Relaxed surfaces of AuSc3O6 (P-1)

Miller indices refer to the conventional cell with roughly a = 3.3 Å, b = 5.3 Å, c = 6.9 Å, alpha = 88.1°, beta = 78.0°, gamma = 88.6°. A slab's termination, or an adsorbate's site, needn't be the most stable one. Unless it was free, the lattice is the bulk crystal's, which may come from another functional.

A (001) slab (4 Au, 24 O and 12 Sc atoms), relaxed in r2SCAN:
40
Lattice="5.2671 0 0 -0.1198 6.5344 0 0 0 28.1656" pbc="T T F"
O 2.068 0.806 7.636
O 1.982 4.331 7.566
Sc 0.859 5.821 7.797
O 4.337 5.75 9.037
O 4.364 2.514 9.149
Sc 2.943 4.085 9.177
Sc 3.025 0.956 9.263
O 1.706 5.783 9.838
O 1.891 2.572 10.155
Au 0.143 1.856 10.717
Au 0.052 5.109 10.69
O 3.588 4.471 11.447
O 3.692 1.116 11.457
O 1.13 4.454 12.242
O 1.221 1.142 12.257
Sc 2.613 2.788 12.344
Sc 2.564 6.065 12.425
O 4.102 2.758 13.808
O 4.041 6.035 13.824
Sc 0.217 1.178 14.078
Sc 0.157 4.419 14.087
O 1.48 6.096 14.342
O 1.539 2.839 14.358
Sc 2.957 6.066 15.741
Sc 3.028 2.809 15.822
O 4.511 1.143 15.923
O 4.42 4.455 15.908
O 2.053 1.126 16.718
O 1.949 4.481 16.709
Au 0.231 3.741 17.448
Au 0.322 0.488 17.476
O 3.75 3.025 18.011
O 3.815 6.349 18.328
Sc 2.616 4.641 18.902
Sc 2.698 1.512 18.989
O 1.277 3.083 19.016
O 1.185 6.381 19.128
Sc 4.662 6.31 20.369
O 3.573 4.791 20.53
O 3.659 1.266 20.599

A (001) slab (6 Au, 36 O and 18 Sc atoms), relaxed in r2SCAN with the first 26 atoms held:
60
Lattice="5.2671 0 0 -0.1198 6.5344 0 0 0 34.7984" pbc="T T F"
O 4.102 2.764 13.815
O 4.042 6.031 13.815
Sc 0.217 1.165 14.083
Sc 0.157 4.432 14.083
O 1.539 2.833 14.351
O 1.479 6.101 14.351
Sc 3.012 2.803 15.791
Sc 2.952 6.07 15.791
O 4.488 1.165 15.907
O 4.428 4.432 15.907
O 2.024 1.166 16.705
O 1.964 4.434 16.705
Au 0.309 0.464 17.399
Au 0.249 3.731 17.399
O 3.802 3.029 18.094
O 3.742 6.296 18.094
O 1.337 3.03 18.891
O 1.277 6.298 18.891
Sc 2.813 1.393 19.007
Sc 2.753 4.66 19.007
O 4.287 1.362 20.448
O 4.227 4.629 20.448
Sc 0.341 3.031 20.716
Sc 0.282 6.298 20.716
O 1.723 1.432 20.983
O 1.664 4.699 20.983
O 2.07 0.804 7.635
O 1.983 4.33 7.567
Sc 0.861 5.82 7.797
O 4.338 5.748 9.038
O 4.366 2.513 9.151
Sc 2.944 4.083 9.178
Sc 3.027 0.955 9.264
O 1.708 5.782 9.838
O 1.893 2.57 10.156
Au 0.144 1.854 10.719
Au 0.053 5.108 10.69
O 3.588 4.471 11.446
O 3.692 1.115 11.458
O 1.133 4.457 12.243
O 1.22 1.139 12.259
Sc 2.615 2.787 12.344
Sc 2.566 6.066 12.425
Sc 3.14 4.664 22.373
Sc 3.211 1.409 22.454
O 4.605 3.057 22.539
O 4.573 6.273 22.555
O 2.133 3.08 23.341
O 2.118 6.259 23.352
Au 0.414 2.342 24.08
Au 0.385 5.622 24.108
O 3.933 1.625 24.642
O 3.998 4.949 24.96
Sc 2.799 3.241 25.535
Sc 2.881 0.112 25.621
O 1.459 1.683 25.648
O 1.368 4.982 25.761
Sc 4.845 4.91 27.002
O 3.755 3.392 27.163
O 3.722 6.4 27.231
